Relaxed point defects in InAl6Cu7O14 (P63/m)

Each is one defect in a periodic cell, named by the atoms that it adds and removes. Nearby atoms may have rearranged, and its site needn't be the most stable one. Unless it was free, the lattice is the bulk crystal's, which may come from another functional.

O in place of one In atom (Al36Cu42In5O85, charge -3), loosely relaxed in r2SCAN:
168
Lattice="0 0 11.3358 11.5668 6.6781 0 0 13.3562 0" pbc="T T T"
Al 11.053 9.439 0.014
Al 0.558 10.612 0.015
O 2.813 3.548 0.948
O 0.002 4.472 0.929
O 9.482 6.274 0.947
O 7.117 7.336 0.94
O 6.641 10.191 0.947
O 3.903 11.122 0.925
O 5.519 15.88 0.949
O 7.696 17.796 0.921
O 5.091 5.272 0.966
O 2.016 6.322 0.972
O 4.468 8.456 0.967
O 1.667 9.176 0.953
O 9.358 9.199 0.965
O 8.946 11.95 0.979
O 5.894 13.002 0.975
O 3.323 14.011 0.971
O 10.999 14.005 0.953
O 8.324 15.126 0.975
O 10.473 16.87 0.966
O 0.711 1.924 1.052
O 1.386 11.837 1.056
O 10.859 6.513 1.42
Cu 0.612 1.736 2.839
Cu 2.748 3.486 2.805
Cu 0.009 4.419 2.807
Cu 5.087 5.264 2.804
Cu 2.01 6.322 2.809
Cu 7.14 7.343 2.801
Cu 4.459 8.46 2.805
Cu 1.648 9.238 2.808
Cu 9.374 9.188 2.822
Cu 6.63 10.182 2.807
Cu 3.827 11.147 2.804
Cu 8.946 11.942 2.816
Cu 1.224 11.979 2.843
Cu 5.872 13 2.812
Cu 3.281 14.001 2.822
Cu 11.008 14.007 2.813
Cu 8.331 15.129 2.813
Cu 5.499 15.884 2.808
Cu 10.482 16.892 2.825
Cu 7.72 17.795 2.801
Cu 10.337 6.426 3.101
O 0.606 1.765 4.712
O 2.769 3.505 4.687
O 5.086 5.263 4.653
O 2.004 6.319 4.658
O 7.143 7.331 4.681
O 4.458 8.46 4.653
O 1.643 9.207 4.689
O 9.361 9.2 4.703
O 6.628 10.19 4.681
O 3.852 11.135 4.71
O 11.561 11.127 4.711
O 8.942 11.946 4.665
O 1.228 11.954 4.717
O 5.871 12.998 4.662
O 3.284 14.005 4.701
O 10.994 14.005 4.688
O 8.319 15.129 4.663
O 5.503 15.876 4.682
O 10.48 16.869 4.706
O 7.713 17.806 4.703
O 9.707 6.315 4.792
Al 4.421 3.766 5.643
Al 6.657 5.72 5.644
In 3.849 6.68 5.632
Al 1.044 7.644 5.649
Al 6.085 8.631 5.638
Al 8.285 10.448 5.65
Al 7.134 16.267 5.649
Al 2.23 1.949 5.664
Al 1.618 4.725 5.652
Al 8.756 7.642 5.685
Al 3.277 9.593 5.652
Al 10.994 9.584 5.674
Al 0.568 10.451 5.668
Al 5.472 11.408 5.653
Al 2.803 12.4 5.674
Al 10.516 12.394 5.658
In 7.708 13.356 5.657
Al 4.899 14.314 5.652
Al 9.946 15.309 5.652
Al 9.328 18.081 5.696
In 0.007 0.006 5.759
O 3.858 2.231 6.602
O 1.086 3.185 6.63
O 6.051 4.154 6.608
O 3.248 4.911 6.63
O 0.566 6.034 6.615
O 8.237 6.023 6.638
O 5.683 7.043 6.626
O 2.623 8.088 6.633
O 7.699 8.909 6.597
O 4.938 9.848 6.61
O 2.212 10.824 6.63
O 9.912 10.84 6.629
O 7.101 11.582 6.639
O 4.43 12.707 6.625
O 9.549 13.719 6.643
O 6.475 14.771 6.638
O 11.564 15.578 6.611
O 8.783 16.521 6.622
O 10.323 8.113 6.689
O 1.863 13.723 6.685
O 10.957 18.24 6.69
Cu 3.836 2.214 8.501
Cu 1.093 3.181 8.495
Cu 6.054 4.144 8.48
Cu 3.247 4.917 8.476
Cu 0.564 6.034 8.487
Cu 8.229 6.023 8.486
Cu 5.676 7.045 8.476
Cu 2.631 8.092 8.48
Cu 10.381 8.066 8.543
Cu 0.001 8.935 8.514
Cu 7.725 8.909 8.487
Cu 4.946 9.853 8.481
Cu 2.21 10.826 8.495
Cu 9.927 10.806 8.506
Cu 7.107 11.586 8.487
Cu 4.404 12.719 8.5
Cu 1.811 13.711 8.544
Cu 9.558 13.718 8.491
Cu 6.478 14.772 8.486
Cu 8.807 16.53 8.491
Cu 10.988 18.307 8.545
O 1.1 3.187 10.34
O 6.049 4.153 10.344
O 3.254 4.918 10.313
O 0.578 6.043 10.347
O 8.232 6.023 10.324
O 5.682 7.043 10.317
O 2.633 8.096 10.317
O 10.327 8.107 10.335
O 4.952 9.844 10.341
O 2.224 10.829 10.34
O 7.115 11.584 10.327
O 1.879 13.719 10.332
O 9.563 13.719 10.332
O 6.486 14.771 10.327
O 8.787 16.513 10.35
O 10.949 18.25 10.336
O 3.862 2.23 10.379
O 0.006 8.92 10.393
O 7.706 8.913 10.365
O 9.92 10.838 10.363
O 4.447 12.71 10.358
Al 2.154 1.862 11.328
Al 4.414 3.76 11.32
Al 1.623 4.705 11.325
Al 6.669 5.725 11.32
In 3.845 6.683 11.321
Al 8.84 7.646 11.253
Al 1.053 7.666 11.325
Al 6.101 8.63 11.32
Al 3.268 9.614 11.324
Al 8.314 10.437 11.326
Al 5.472 11.412 11.311
Al 2.701 12.439 11.331
Al 10.534 12.375 11.314
In 7.722 13.358 11.313
Al 4.891 14.311 11.321
Al 9.965 15.328 11.333
Al 7.145 16.275 11.316
Al 9.398 18.114 11.252

O in place of one In atom (Al36Cu42In5O85, charge -2, atomic moments summing to 1 μB), loosely relaxed in r2SCAN:
168
Lattice="0 0 11.3358 11.5668 6.6781 0 0 13.3562 0" pbc="T T T"
O 3.857 11.131 0.935
O 11.564 11.135 0.94
O 7.708 17.802 0.937
O 0.639 1.841 0.99
O 2.783 3.521 0.963
O 5.088 5.263 0.986
O 2.015 6.32 0.985
O 9.661 6.3 0.984
O 7.131 7.325 0.961
O 4.465 8.454 0.983
O 1.656 9.19 0.958
O 9.369 9.196 0.957
O 6.631 10.188 0.958
O 1.269 11.89 0.977
O 8.938 11.944 0.987
O 5.874 12.998 0.985
O 3.282 13.999 0.954
O 10.994 14.005 0.959
O 8.319 15.123 0.987
O 5.509 15.874 0.96
O 10.483 16.87 0.953
Cu 0.636 1.809 2.781
Cu 2.76 3.496 2.811
Cu 7.726 4.46 2.807
Cu 5.081 5.267 2.818
Cu 2.019 6.327 2.818
Cu 9.727 6.309 2.774
Cu 7.165 7.316 2.809
Cu 4.465 8.447 2.815
Cu 1.643 9.224 2.808
Cu 9.329 9.242 2.807
Cu 6.631 10.179 2.814
Cu 3.838 11.139 2.806
Cu 11.564 11.123 2.81
Cu 1.209 11.951 2.765
Cu 8.936 11.953 2.823
Cu 5.882 13.001 2.82
Cu 3.337 14.012 2.805
Cu 11.003 14.008 2.815
Cu 8.314 15.118 2.823
Cu 5.502 15.884 2.815
Cu 10.461 16.819 2.805
O 0 0.049 3.052
O 0.659 1.917 4.647
O 9.592 6.288 4.646
O 1.314 11.846 4.639
O 2.789 3.525 4.683
O 5.086 5.269 4.662
O 2.016 6.321 4.661
O 7.125 7.333 4.681
O 4.463 8.453 4.659
O 1.653 9.186 4.679
O 9.361 9.208 4.678
O 6.632 10.187 4.684
O 3.873 11.128 4.7
O 11.562 11.156 4.705
O 8.941 11.952 4.67
O 5.877 12.998 4.667
O 3.29 14.008 4.675
O 10.996 14.011 4.687
O 8.314 15.126 4.671
O 5.503 15.878 4.686
O 10.479 16.863 4.676
O 7.694 17.796 4.702
In 0 0.014 5.34
Al 2.226 1.955 5.673
Al 4.426 3.769 5.656
Al 1.622 4.736 5.66
Al 6.659 5.719 5.658
In 3.853 6.682 5.665
Al 1.049 7.646 5.654
Al 8.763 7.631 5.669
Al 6.093 8.63 5.654
Al 3.283 9.589 5.655
Al 11.002 9.592 5.68
Al 8.287 10.447 5.654
Al 0.576 10.457 5.666
Al 5.478 11.407 5.662
Al 2.797 12.395 5.672
Al 10.518 12.402 5.665
In 7.708 13.353 5.683
Al 4.899 14.314 5.652
Al 9.945 15.316 5.653
Al 7.135 16.27 5.663
Al 9.329 18.094 5.677
O 3.848 2.222 6.602
O 1.09 3.201 6.634
O 6.051 4.155 6.623
O 3.251 4.909 6.647
O 0.568 6.043 6.623
O 8.253 6.027 6.63
O 5.692 7.044 6.643
O 10.375 8.049 6.584
O 2.622 8.092 6.644
O 7.72 8.904 6.601
O 4.943 9.848 6.618
O 2.22 10.82 6.625
O 9.916 10.83 6.624
O 4.417 12.712 6.62
O 1.778 13.708 6.583
O 9.554 13.723 6.649
O 6.473 14.774 6.648
O 11.564 15.595 6.6
O 8.797 16.532 6.622
O 10.978 18.323 6.58
O 7.102 11.578 6.65
Cu 1.089 3.188 8.492
Cu 6.06 4.149 8.497
Cu 3.244 4.908 8.495
Cu 0.563 6.034 8.497
Cu 8.266 6.032 8.488
Cu 5.698 7.036 8.492
Cu 10.414 8.005 8.461
Cu 2.625 8.094 8.492
Cu 7.751 8.891 8.502
Cu 4.944 9.853 8.493
Cu 2.209 10.823 8.484
Cu 9.924 10.792 8.501
Cu 7.104 11.576 8.498
Cu 4.384 12.723 8.496
Cu 1.727 13.698 8.458
Cu 9.556 13.722 8.498
Cu 6.471 14.773 8.498
Cu 3.825 15.557 8.502
Cu 11.557 15.622 8.499
Cu 8.824 16.555 8.499
Cu 10.994 18.37 8.454
O 1.091 3.188 10.339
O 3.248 4.91 10.336
O 8.261 6.027 10.335
O 5.691 7.035 10.333
O 2.629 8.087 10.333
O 10.314 8.124 10.262
O 2.216 10.818 10.331
O 7.104 11.578 10.339
O 1.883 13.722 10.257
O 9.554 13.716 10.34
O 6.476 14.769 10.34
O 10.939 18.216 10.254
O 3.85 2.23 10.385
O 6.051 4.155 10.361
O 0.574 6.036 10.362
O 0.004 8.904 10.381
O 7.714 8.896 10.384
O 4.943 9.84 10.359
O 9.919 10.84 10.362
O 4.431 12.702 10.358
O 8.784 16.521 10.359
Al 2.13 1.846 11.284
Al 4.411 3.753 11.33
Al 1.615 4.703 11.33
Al 6.687 5.725 11.327
In 3.856 6.678 11.323
Al 8.907 7.594 11.285
Al 1.046 7.662 11.329
Al 6.113 8.619 11.328
Al 11.024 9.446 11.288
Al 3.264 9.606 11.325
Al 8.306 10.425 11.32
Al 0.534 10.587 11.279
Al 5.455 11.41 11.315
Al 2.667 12.442 11.281
Al 10.523 12.374 11.318
In 7.71 13.352 11.315
Al 4.877 14.306 11.318
Al 9.951 15.334 11.318
Al 7.154 16.28 11.318
Al 9.44 18.176 11.281

Cu in place of one O atom (Al36Cu43In6O83, charge +1), loosely relaxed in r2SCAN:
168
Lattice="0 0 11.3358 11.5668 6.6781 0 0 13.3562 0" pbc="T T T"
Al 0.569 10.513 0.011
Al 9.955 15.348 0.001
Al 9.379 18.142 0.003
In 0.073 0.21 0.501
O 2.734 3.468 0.939
O -0.001 4.406 0.917
O 7.712 4.47 0.942
O 9.347 9.243 0.929
O 6.618 10.196 0.946
O 3.876 11.135 0.936
O 3.321 14.027 0.934
O 5.516 15.891 0.94
O 5.076 5.266 0.967
O 2.01 6.302 0.97
O 7.122 7.346 0.955
O 4.457 8.452 0.972
O 1.658 9.202 0.969
O 8.951 11.958 0.961
O 5.891 13.002 0.965
O 11.006 14.007 0.951
O 8.328 15.144 0.971
O 10.491 16.882 0.994
O 9.652 6.338 1.053
O 1.301 11.906 1.054
Cu 0.815 2.525 1.829
Cu 2.856 3.511 2.819
Cu 5.081 5.268 2.81
Cu 2.026 6.319 2.812
Cu 7.135 7.332 2.818
Cu 4.456 8.436 2.813
Cu 1.65 9.197 2.832
Cu 9.399 9.213 2.807
Cu 6.607 10.177 2.809
Cu 3.875 11.119 2.821
Cu 11.497 11.245 2.829
Cu 8.92 11.959 2.804
Cu 5.883 12.993 2.806
Cu 3.269 14.014 2.81
Cu 11.007 14.004 2.818
Cu 8.324 15.126 2.813
Cu 5.517 15.89 2.805
Cu 7.709 17.801 2.825
Cu 9.677 6.295 2.897
Cu 1.259 11.865 2.896
Cu 10.478 16.861 2.86
Cu 0.319 0.776 3.095
O 8.939 11.935 4.642
O 5.863 12.986 4.646
O 2.764 3.491 4.674
O 5.085 5.253 4.651
O 2.01 6.305 4.652
O 9.761 6.305 4.737
O 7.148 7.311 4.682
O 4.458 8.442 4.655
O 1.643 9.196 4.696
O 9.37 9.177 4.68
O 6.624 10.175 4.672
O 3.841 11.121 4.707
O 11.564 11.115 4.7
O 1.198 11.95 4.736
O 3.265 13.985 4.684
O 10.996 13.996 4.682
O 8.322 15.127 4.656
O 5.507 15.87 4.667
O 10.487 16.868 4.728
O 7.718 17.804 4.712
O 0.582 1.695 4.754
Al 4.427 3.756 5.64
Al 6.085 8.62 5.643
Al 8.279 10.436 5.633
Al 5.475 11.396 5.65
In 7.704 13.347 5.641
Al 4.901 14.304 5.634
Al 2.224 1.928 5.653
Al 1.617 4.715 5.654
Al 6.659 5.709 5.658
In 3.851 6.667 5.65
Al 1.046 7.624 5.654
Al 8.754 7.629 5.669
Al 3.28 9.575 5.662
Al 10.989 9.565 5.657
Al 0.567 10.428 5.697
Al 2.805 12.383 5.681
Al 10.51 12.386 5.654
Al 9.94 15.295 5.662
Al 7.137 16.256 5.654
Al 9.328 18.067 5.701
In 11.56 20.007 5.901
O 1.081 3.164 6.626
O 6.054 4.145 6.611
O 3.244 4.888 6.634
O 0.564 6.015 6.615
O 8.267 6.02 6.643
O 5.691 7.03 6.636
O 2.62 8.075 6.643
O 7.7 8.902 6.592
O 4.937 9.839 6.613
O 2.209 10.815 6.647
O 9.907 10.828 6.6
O 7.102 11.575 6.628
O 4.432 12.699 6.614
O 9.543 13.702 6.636
O 6.473 14.76 6.631
O 3.857 15.573 6.58
O 11.564 15.555 6.618
O 8.78 16.506 6.635
O 10.29 8.111 6.709
O 1.886 13.704 6.714
O 10.941 18.206 6.748
Cu 9.887 10.851 8.449
Cu 1.071 3.126 8.495
Cu 6.078 4.155 8.475
Cu 3.242 4.896 8.475
Cu 0.552 6.026 8.478
Cu 8.27 6.039 8.508
Cu 5.69 7.035 8.478
Cu 2.621 8.084 8.484
Cu 7.704 8.904 8.478
Cu 4.941 9.851 8.478
Cu 2.211 10.821 8.512
Cu 7.094 11.591 8.47
Cu 4.419 12.712 8.478
Cu 9.54 13.737 8.476
Cu 6.503 14.772 8.473
Cu 3.896 15.579 8.451
Cu 11.563 15.601 8.507
Cu 8.817 16.551 8.5
Cu 10.357 8.031 8.553
Cu 1.781 13.686 8.557
Cu 10.992 18.349 8.611
O 6.08 4.174 10.344
O 3.239 4.878 10.327
O 5.694 7.042 10.323
O 2.614 8.093 10.329
O 4.934 9.852 10.346
O 9.87 10.896 10.307
O 7.092 11.601 10.317
O 4.421 12.726 10.346
O 9.561 13.757 10.321
O 6.506 14.794 10.319
O 3.923 15.597 10.33
O 1.054 3.094 10.402
O 0.559 6.016 10.352
O 8.286 6.055 10.372
O 10.377 8.058 10.4
O 0.003 8.947 10.394
O 7.715 8.915 10.367
O 2.211 10.846 10.374
O 1.783 13.72 10.406
O 8.83 16.573 10.365
O 11.014 18.411 10.46
Al 2.361 1.92 11.178
Al 10.865 9.647 11.152
Al 4.475 3.782 11.299
Al 1.623 4.741 11.293
Al 6.671 5.734 11.321
In 3.851 6.684 11.306
Al 8.755 7.64 11.334
Al 1.053 7.667 11.333
Al 6.081 8.634 11.316
Al 3.28 9.594 11.326
Al 8.236 10.471 11.323
Al 5.472 11.415 11.305
Al 2.805 12.394 11.328
Al 10.501 12.443 11.298
In 7.722 13.373 11.301
Al 4.952 14.313 11.32
Al 7.172 16.295 11.313

Cu in place of one O atom (Al36Cu43In6O83, charge -1), relaxed in r2SCAN:
168
Lattice="0 0 11.3358 11.5668 6.6781 0 0 13.3562 0" pbc="T T T"
Al 9.958 15.354 0.004
In 0.097 0.292 0.685
O 2.767 3.528 0.943
O 0.008 4.461 0.916
O 7.714 4.469 0.933
O 7.127 7.35 0.948
O 9.355 9.232 0.937
O 6.632 10.205 0.946
O 3.881 11.144 0.926
O 3.318 14.021 0.934
O 5.516 15.896 0.943
O 5.093 5.278 0.97
O 2.016 6.333 0.97
O 9.639 6.334 1.001
O 4.467 8.469 0.972
O 1.66 9.215 0.959
O 1.31 11.91 1.005
O 8.954 11.964 0.965
O 5.891 13.011 0.966
O 11.002 14.025 0.953
O 8.326 15.147 0.975
O 10.491 16.886 0.991
Cu 0.863 2.395 1.818
Cu 2.816 3.52 2.817
Cu 7.734 4.473 2.822
Cu 5.098 5.275 2.811
Cu 2.019 6.342 2.81
Cu 7.164 7.32 2.815
Cu 4.468 8.457 2.812
Cu 1.647 9.244 2.826
Cu 9.49 9.153 2.811
Cu 6.619 10.188 2.808
Cu 3.838 11.141 2.815
Cu 11.538 11.159 2.814
Cu 8.938 11.948 2.807
Cu 5.871 13.006 2.807
Cu 3.177 14.035 2.809
Cu 11.008 14.027 2.817
Cu 8.325 15.137 2.816
Cu 5.514 15.897 2.809
Cu 9.689 6.292 2.879
Cu 1.234 11.925 2.88
Cu 10.485 16.885 2.858
Cu 0.221 0.772 3.214
O 5.868 12.995 4.649
O 2.778 3.512 4.681
O 5.094 5.264 4.654
O 2.014 6.323 4.653
O 7.145 7.321 4.688
O 4.463 8.455 4.656
O 1.647 9.2 4.699
O 9.377 9.188 4.698
O 6.63 10.185 4.674
O 3.852 11.129 4.709
O 11.565 11.134 4.702
O 8.945 11.943 4.65
O 3.269 14.001 4.695
O 10.996 14.012 4.684
O 8.323 15.133 4.661
O 5.508 15.878 4.675
O 10.487 16.873 4.73
O 7.714 17.802 4.719
O 0.6 1.755 4.838
O 9.722 6.294 4.758
O 1.223 11.925 4.757
Al 4.427 3.769 5.643
Al 1.624 4.734 5.648
In 3.859 6.68 5.638
Al 6.091 8.627 5.643
Al 8.289 10.438 5.632
Al 5.478 11.403 5.648
Al 10.52 12.398 5.65
In 7.708 13.355 5.642
Al 4.897 14.312 5.633
Al 2.224 1.947 5.675
Al 6.661 5.717 5.659
Al 1.05 7.64 5.652
Al 8.76 7.632 5.672
Al 3.285 9.587 5.661
Al 11.001 9.579 5.687
Al 0.573 10.44 5.7
Al 2.806 12.391 5.679
Al 9.944 15.308 5.661
Al 7.136 16.264 5.656
Al 9.328 18.078 5.707
In 11.56 20.013 5.848
O 3.861 2.231 6.589
O 1.1 3.228 6.641
O 6.051 4.151 6.616
O 3.258 4.915 6.634
O 0.57 6.042 6.612
O 5.689 7.04 6.637
O 2.629 8.083 6.642
O 0.001 8.89 6.621
O 7.701 8.908 6.595
O 4.946 9.845 6.614
O 9.914 10.843 6.609
O 7.108 11.58 6.63
O 4.44 12.705 6.615
O 9.548 13.714 6.637
O 6.474 14.766 6.633
O 8.781 16.513 6.638
O 8.246 6.02 6.654
O 10.289 8.105 6.714
O 2.227 10.808 6.654
O 1.887 13.7 6.709
O 10.945 18.219 6.749
Cu 1.112 3.255 8.479
Cu 6.068 4.16 8.481
Cu 3.256 4.924 8.479
Cu 0.565 6.042 8.479
Cu 8.245 6.038 8.505
Cu 5.682 7.045 8.48
Cu 10.337 8.021 8.547
Cu 2.633 8.089 8.486
Cu 0.001 8.933 8.51
Cu 7.717 8.911 8.482
Cu 4.954 9.856 8.48
Cu 2.231 10.816 8.507
Cu 9.911 10.848 8.468
Cu 7.112 11.592 8.475
Cu 4.424 12.719 8.48
Cu 1.801 13.662 8.542
Cu 9.547 13.735 8.481
Cu 6.492 14.775 8.478
Cu 3.881 15.593 8.466
Cu 8.816 16.552 8.505
Cu 10.996 18.357 8.608
O 3.886 2.25 10.349
O 1.09 3.191 10.331
O 6.069 4.173 10.348
O 3.258 4.916 10.329
O 5.693 7.051 10.323
O 2.626 8.103 10.331
O 4.948 9.856 10.346
O 9.909 10.873 10.329
O 7.112 11.599 10.323
O 4.441 12.724 10.345
O 9.564 13.753 10.326
O 6.495 14.796 10.325
O 8.265 6.048 10.353
O 0.57 6.055 10.352
O 10.351 8.057 10.366
O 7.713 8.921 10.367
O 0.005 8.951 10.391
O 2.227 10.836 10.356
O 1.811 13.694 10.359
O 8.821 16.565 10.366
O 11.005 18.39 10.44
Al 2.264 1.917 11.177
Al 10.953 9.591 11.185
Al 4.452 3.786 11.314
Al 1.629 4.755 11.298
Al 6.675 5.738 11.321
In 3.862 6.696 11.323
Al 8.78 7.642 11.31
Al 1.054 7.681 11.332
Al 6.095 8.641 11.319
Al 3.284 9.608 11.324
Al 0.568 10.536 11.329
Al 8.278 10.459 11.329
Al 5.481 11.42 11.309
Al 2.796 12.41 11.304
Al 10.518 12.432 11.308
In 7.723 13.378 11.304
Al 4.922 14.325 11.328
Al 7.165 16.298 11.317
Al 9.388 18.152 11.319

Cu in place of one In atom (Al36Cu43In5O84, charge -2), loosely relaxed in r2SCAN:
168
Lattice="0 0 11.3358 11.5668 6.6781 0 0 13.3562 0" pbc="T T T"
Al 2.171 1.896 0.001
Al 4.416 3.759 0.003
Cu 11.566 6.679 0.02
Al 8.839 7.614 0.001
Al 1.049 7.655 0.003
Al 6.105 8.625 0.002
Al 8.295 10.437 0.002
Al 0.558 10.529 0.002
Al 4.89 14.312 0.001
Al 9.948 15.324 0.002
O -0.001 4.455 0.94
O 7.709 4.452 0.94
O 3.858 11.131 0.938
O 0.613 1.792 1.007
O 2.776 3.514 0.961
O 5.088 5.266 0.985
O 2.014 6.319 0.987
O 9.708 6.317 1.008
O 7.136 7.328 0.961
O 4.464 8.455 0.985
O 1.653 9.197 0.964
O 9.359 9.208 0.973
O 6.626 10.191 0.966
O 1.243 11.931 1.01
O 8.938 11.949 0.992
O 5.876 13 0.994
O 3.292 14.006 0.971
O 10.997 14.002 0.965
O 8.317 15.126 0.993
O 5.51 15.881 0.966
O 10.483 16.862 0.971
Cu 0.605 1.766 2.82
Cu 2.749 3.49 2.822
Cu 0.004 4.428 2.822
Cu 7.731 4.471 2.822
Cu 5.087 5.268 2.826
Cu 2.016 6.32 2.827
Cu 9.733 6.32 2.821
Cu 7.172 7.316 2.822
Cu 4.463 8.451 2.825
Cu 1.645 9.234 2.824
Cu 9.367 9.203 2.83
Cu 6.623 10.179 2.829
Cu 3.83 11.139 2.822
Cu 1.229 11.95 2.822
Cu 8.941 11.945 2.833
Cu 5.872 13 2.834
Cu 3.283 14.001 2.829
Cu 11.007 14.006 2.829
Cu 8.321 15.129 2.833
Cu 5.503 15.891 2.828
Cu 10.482 16.871 2.83
O 0.607 1.777 4.676
O 2.773 3.509 4.698
O 7.712 4.452 4.722
O 5.088 5.265 4.674
O 2.014 6.319 4.674
O 9.726 6.319 4.678
O 7.141 7.329 4.699
O 4.464 8.454 4.672
O 1.65 9.202 4.7
O 9.361 9.206 4.701
O 6.629 10.189 4.699
O 3.856 11.133 4.722
O 11.565 11.133 4.721
O 1.233 11.944 4.678
O 8.942 11.947 4.68
O 5.873 12.998 4.681
O 3.29 14.006 4.7
O 10.996 14.005 4.7
O 8.318 15.13 4.682
O 5.508 15.879 4.699
O 10.482 16.864 4.701
In 0.003 0.002 5.67
Al 2.23 1.947 5.662
Al 4.427 3.767 5.661
Al 1.62 4.728 5.667
Al 6.663 5.721 5.667
In 3.853 6.682 5.66
Al 1.048 7.64 5.662
Al 8.765 7.639 5.663
Al 6.09 8.631 5.661
Al 3.283 9.59 5.667
Al 10.995 9.585 5.672
Al 8.285 10.448 5.666
Al 0.569 10.453 5.664
Al 5.475 11.407 5.673
Al 2.801 12.402 5.672
Al 10.518 12.397 5.673
In 7.712 13.356 5.674
Al 4.901 14.317 5.666
Al 9.946 15.312 5.667
Al 7.139 16.269 5.672
Al 9.337 18.088 5.673
O 3.855 2.23 6.612
O 1.084 3.174 6.63
O 6.058 4.158 6.632
O 0.569 6.032 6.633
O 8.277 6.032 6.63
O 0.002 8.905 6.614
O 7.709 8.906 6.611
O 4.938 9.849 6.634
O 2.205 10.832 6.63
O 9.916 10.837 6.635
O 4.425 12.709 6.635
O 8.791 16.528 6.635
O 3.249 4.907 6.652
O 5.693 7.04 6.652
O 2.624 8.091 6.652
O 10.333 8.093 6.659
O 7.103 11.584 6.659
O 1.841 13.719 6.661
O 9.552 13.72 6.659
O 6.477 14.771 6.657
O 10.958 18.262 6.661
Cu 1.084 3.167 8.502
Cu 6.063 4.148 8.503
Cu 3.246 4.908 8.499
Cu 0.559 6.032 8.504
Cu 8.284 6.037 8.502
Cu 5.695 7.037 8.499
Cu 2.625 8.093 8.499
Cu 10.338 8.086 8.516
Cu 7.737 8.898 8.51
Cu 4.943 9.858 8.504
Cu 2.198 10.834 8.501
Cu 9.922 10.803 8.511
Cu 7.103 11.586 8.506
Cu 4.393 12.721 8.512
Cu 1.83 13.718 8.517
Cu 9.55 13.718 8.506
Cu 6.479 14.771 8.505
Cu 3.834 15.567 8.511
Cu 11.561 15.611 8.513
Cu 8.818 16.55 8.511
Cu 10.961 18.274 8.519
O 3.248 4.911 10.341
O 5.69 7.038 10.34
O 2.628 8.089 10.339
O 10.326 8.102 10.33
O 7.103 11.585 10.346
O 1.852 13.72 10.33
O 9.552 13.718 10.347
O 6.479 14.772 10.346
O 10.954 18.25 10.334
O 3.855 2.227 10.396
O 1.085 3.177 10.359
O 6.056 4.157 10.366
O 0.57 6.036 10.368
O 8.275 6.032 10.359
O -0.001 8.906 10.397
O 7.711 8.906 10.394
O 4.94 9.847 10.368
O 2.208 10.831 10.358
O 9.914 10.839 10.373
O 4.427 12.709 10.373
O 8.792 16.524 10.373
Al 1.617 4.712 11.331
Al 6.679 5.725 11.33
In 3.852 6.682 11.335
Al 11.012 9.508 11.331
Al 3.269 9.601 11.331
Al 5.463 11.414 11.33
Al 2.725 12.422 11.332
Al 10.52 12.382 11.33
In 7.71 13.358 11.332
Al 7.151 16.278 11.329
Al 9.392 18.142 11.333
